Relaxed structures: P-62m Pd2Si(11-21) on P-31m BaSb2O6(11-20)

2 cells of Pd2Si(11-21) on 2 of BaSb2O6(11-20), with [11-2-6] along [1-100]; the film is strained by +2.8% and −3.3% in the plane and −0.1% along its normal. The learned potential PET-MAD placed the film on the substrate, for up to three pairs of terminations. DFT then relaxed up to 6 Å on each side of the interface, with the rest of the substrate held and the rest of the film rigid, and the same atoms of each slab alone.

The interface (14 Ba, 84 O, 60 Pd, 28 Sb and 30 Si atoms), relaxed in r2SCAN+rVV10:
216
Lattice="0 9.2031 0 -11.5167 0 0 0 0 43.2" pbc="T T F"
O -7.542 1.765 6.621
O -1.783 1.765 6.621
O -7.548 7.436 6.617
O -1.79 7.436 6.617
O -6.993 4.601 7.437
O -1.235 4.601 7.437
Ba -5.898 9.2 7.646
Ba -0.139 9.2 7.646
Sb -8.222 3.063 7.747
Sb -2.463 3.063 7.747
Sb -8.223 6.137 7.746
Sb -2.464 6.137 7.746
O -9.511 4.6 7.818
O -3.752 4.6 7.818
O -9.653 1.932 8.685
O -3.894 1.932 8.685
O -9.652 7.271 8.684
O -3.894 7.271 8.684
O -7.368 2.797 9.494
O -1.61 2.797 9.494
O -7.368 6.406 9.491
O -1.61 6.406 9.491
O -7.522 0 9.739
O -1.764 0 9.739
Ba -11.333 4.601 10.165
Ba -5.575 4.601 10.165
Sb -8.639 1.539 10.376
Sb -2.88 1.539 10.376
Sb -8.638 7.663 10.375
Sb -2.88 7.663 10.375
O -9.797 -0.001 10.913
O -4.039 -0.001 10.913
O -9.763 2.828 11.399
O -4.005 2.828 11.399
O -9.763 6.376 11.399
O -4.005 6.376 11.399
O -7.517 1.768 12.019
O -1.758 1.768 12.019
O -7.517 7.435 12.019
O -1.758 7.435 12.019
O -7.517 4.602 12.425
O -1.758 4.602 12.425
Ba -5.758 0 13.04
Ba 0 0 13.04
Sb -8.637 3.068 13.04
Sb -2.879 3.068 13.04
Sb -8.637 6.135 13.04
Sb -2.879 6.135 13.04
O -9.758 4.602 13.655
O -4 4.602 13.655
O -9.758 1.768 14.061
O -4 1.768 14.061
O -9.758 7.435 14.061
O -4 7.435 14.061
O -7.517 2.833 14.676
O -1.758 2.833 14.676
O -7.517 6.37 14.676
O -1.758 6.37 14.676
O -7.517 0 15.082
O -1.758 0 15.082
Sb -8.637 1.534 15.697
Sb -2.879 1.534 15.697
Ba -5.758 4.602 15.697
Ba 0 4.602 15.697
Sb -8.637 7.669 15.697
Sb -2.879 7.669 15.697
O -9.758 0 16.311
O -4 0 16.311
O -9.758 2.833 16.718
O -4 2.833 16.718
O -9.758 6.37 16.718
O -4 6.37 16.718
O -7.517 1.768 17.332
O -1.758 1.768 17.332
O -7.517 7.435 17.332
O -1.758 7.435 17.332
O -7.517 4.602 17.739
O -1.758 4.602 17.739
Ba -5.758 0 18.353
Ba 0 0 18.353
Sb -8.637 3.068 18.353
Sb -2.879 3.068 18.353
Sb -8.637 6.135 18.353
Sb -2.879 6.135 18.353
O -9.758 4.602 18.968
O -4 4.602 18.968
O -9.717 1.734 19.349
O -9.704 7.477 19.332
O -3.969 1.783 19.406
O -3.998 7.447 19.373
O -7.517 2.836 20.024
O -1.729 2.853 19.98
O -7.489 6.361 19.977
O -1.779 6.369 19.996
O -7.422 0.006 20.537
O -1.693 0.021 20.495
Sb -8.657 1.553 21.025
Sb -8.607 7.654 20.975
Sb -2.889 7.681 21.003
Sb -2.833 1.601 21.051
Ba -5.754 4.598 21.148
Ba -0.078 4.586 21.175
O -9.763 9.169 21.488
O -3.968 0.051 21.555
O -9.825 6.42 21.941
O -9.888 2.733 22.014
O -3.957 2.851 22.108
O -4.147 6.554 22.121
O -7.557 7.28 22.648
O -1.817 7.375 22.608
O -1.718 1.846 22.687
O -7.764 1.651 22.79
O -7.772 4.395 22.985
O -1.933 4.748 23.132
Ba -5.862 0.023 23.175
Ba -0.059 9.011 23.202
Sb -8.764 5.973 23.559
Sb -9.009 2.946 23.815
Sb -2.859 3.109 23.818
Sb -3.078 6.242 23.794
O -10.21 4.644 24.005
O -4.251 4.547 24.266
O -10.898 1.965 24.392
O -4.046 1.545 24.54
O -9.762 7.396 24.582
O -5.5 7.286 24.784
Si -11.379 2.096 25.932
Si -3.65 1.28 26.117
Si -5.969 6.427 26.055
Pd -7.962 5.168 26.171
Si -9.706 6.839 26.155
Pd -10.916 4.593 26.342
Pd -3.094 7.287 26.357
Pd -8.887 2.633 26.477
Pd -1.971 3.061 26.504
Pd -4.446 4.713 26.472
Pd -10.074 0.087 26.644
Pd -5.35 8.904 26.579
Pd -1.475 0.383 26.666
Pd -6.009 2.466 26.652
Pd -0.39 7.141 26.812
Si -1.932 5.363 27.086
Si -7.6 0.811 27.182
Pd -7.731 7.658 27.206
Si -9.5 4.168 28.298
Pd -3.948 2.035 28.436
Pd -11.097 2.188 28.402
Si -5.669 4.013 28.43
Si -3.725 8.706 28.352
Pd -5.29 6.727 28.498
Si -11.431 8.698 28.533
Pd -9.901 6.713 28.734
Pd -0.361 4.804 28.931
Pd -7.708 2.51 29.031
Pd -3.35 4.661 28.986
Pd -2.109 7.085 29.037
Pd -9.096 0.169 29.118
Pd -6.046 0.225 29.085
Si -1.776 2.94 29.43
Pd -7.556 5.2 29.354
Pd -1.797 0.583 29.491
Si -7.526 7.562 29.572
Pd -9.791 4.189 30.822
Si -11.407 6.232 30.816
Si -3.737 6.212 30.811
Si -9.497 1.683 30.852
Si -5.621 1.665 30.864
Pd -5.362 4.176 30.888
Pd -4.027 8.761 30.899
Pd -11.097 8.77 30.958
Pd -3.336 2.262 31.336
Pd -0.272 2.26 31.335
Pd -9.095 6.864 31.336
Pd -6.03 6.862 31.335
Pd -1.797 4.6 31.388
Pd -7.555 9.201 31.388
Pd -7.559 2.713 31.843
Pd -1.8 7.315 31.843
Si -1.804 0.496 31.902
Si -7.562 5.097 31.902
Si -11.399 3.897 33.051
Si -3.719 3.899 33.052
Si -9.477 8.501 33.052
Si -5.641 8.498 33.051
Pd -9.829 1.831 33.3
Pd -5.292 1.83 33.297
Pd -11.051 6.431 33.297
Pd -4.07 6.433 33.3
Pd -1.805 2.226 33.733
Pd -9.117 4.498 33.661
Pd -6.003 4.498 33.661
Pd -7.563 6.828 33.733
Pd -3.358 9.1 33.661
Pd -0.245 9.1 33.661
Pd -7.559 0.346 34.103
Pd -1.8 4.947 34.103
Si -7.56 2.717 34.296
Si -1.802 7.318 34.296
Pd -11.109 3.84 35.516
Pd -4.008 3.845 35.52
Pd -9.766 8.446 35.52
Pd -5.351 8.442 35.516
Si -11.36 1.298 35.611
Si -3.755 1.302 35.609
Si -9.514 5.903 35.609
Si -5.602 5.9 35.611
Pd -6.059 1.931 36.046
Pd -7.561 4.379 35.991
Pd -0.301 6.533 36.046
Pd -1.802 8.981 35.991
Pd -9.058 1.933 36.051
Pd -3.299 6.534 36.051
Si -7.557 0.136 36.516
Pd -1.8 2.435 36.497
Si -1.799 4.737 36.516
Pd -7.558 7.036 36.497

The strained slab of P-62m Pd2Si(11-21) alone (60 Pd and 30 Si atoms), relaxed in r2SCAN+rVV10:
90
Lattice="0 9.2031 0 -11.5167 0 0 0 0 24" pbc="T T F"
Si -11.313 1.6 6.899
Si -3.765 1.602 6.897
Pd -10.992 4.263 6.922
Pd -4.085 4.262 6.923
Si -9.523 6.203 6.897
Si -5.555 6.201 6.899
Pd -9.844 8.864 6.924
Pd -5.234 8.865 6.923
Pd -1.781 0.082 7.179
Pd -7.539 4.684 7.179
Pd -9.046 2.326 7.254
Pd -6.033 2.327 7.254
Pd -3.288 6.928 7.253
Pd -0.274 6.928 7.255
Si -7.539 0.55 7.425
Si -1.781 5.151 7.424
Pd -1.78 2.778 7.673
Pd -7.538 7.38 7.673
Si -9.422 4.184 8.825
Si -5.657 4.184 8.826
Si -11.416 8.785 8.826
Si -3.664 8.786 8.825
Pd -10.971 2.201 9.279
Pd -4.106 2.2 9.277
Pd -9.864 6.801 9.277
Pd -5.213 6.802 9.279
Pd -9.018 0.229 9.508
Pd -6.062 0.229 9.506
Pd -3.259 4.831 9.508
Pd -0.304 4.831 9.505
Pd -7.54 2.594 9.634
Pd -1.783 7.196 9.634
Pd -1.782 0.694 9.963
Pd -7.54 5.295 9.963
Si -1.782 3.044 10.113
Si -7.54 7.645 10.113
Si -9.459 1.684 11.359
Si -5.622 1.686 11.355
Pd -9.744 4.195 11.367
Pd -5.336 4.198 11.368
Si -11.38 6.288 11.355
Si -3.701 6.286 11.359
Pd -11.095 8.799 11.368
Pd -3.986 8.797 11.367
Pd -3.317 2.301 11.901
Pd -0.253 2.299 11.9
Pd -9.075 6.902 11.901
Pd -6.011 6.9 11.9
Pd -7.536 0.036 11.954
Pd -1.777 4.638 11.954
Pd -7.539 2.751 12.408
Pd -1.781 7.353 12.408
Si -1.784 0.534 12.468
Si -7.542 5.136 12.468
Si -11.379 3.935 13.616
Si -3.699 3.938 13.618
Si -9.458 8.539 13.618
Si -5.621 8.537 13.616
Pd -9.809 1.869 13.865
Pd -5.273 1.868 13.863
Pd -11.031 6.47 13.863
Pd -4.051 6.471 13.865
Pd -9.097 4.537 14.226
Pd -5.983 4.537 14.226
Pd -3.339 9.138 14.226
Pd -0.225 9.138 14.226
Pd -1.785 2.265 14.298
Pd -7.544 6.866 14.298
Pd -7.539 0.384 14.669
Pd -1.781 4.985 14.669
Si -7.541 2.755 14.861
Si -1.782 7.357 14.861
Pd -11.089 3.879 16.081
Pd -3.988 3.883 16.085
Pd -9.747 8.484 16.085
Pd -5.331 8.48 16.081
Si -11.341 1.336 16.177
Si -3.736 1.34 16.175
Si -9.494 5.941 16.175
Si -5.582 5.938 16.177
Pd -9.038 1.971 16.617
Pd -6.039 1.97 16.612
Pd -7.541 4.417 16.556
Pd -3.28 6.573 16.617
Pd -0.281 6.571 16.612
Pd -1.783 9.019 16.556
Si -7.538 0.174 17.082
Pd -1.78 2.473 17.063
Si -1.779 4.776 17.082
Pd -7.538 7.074 17.063
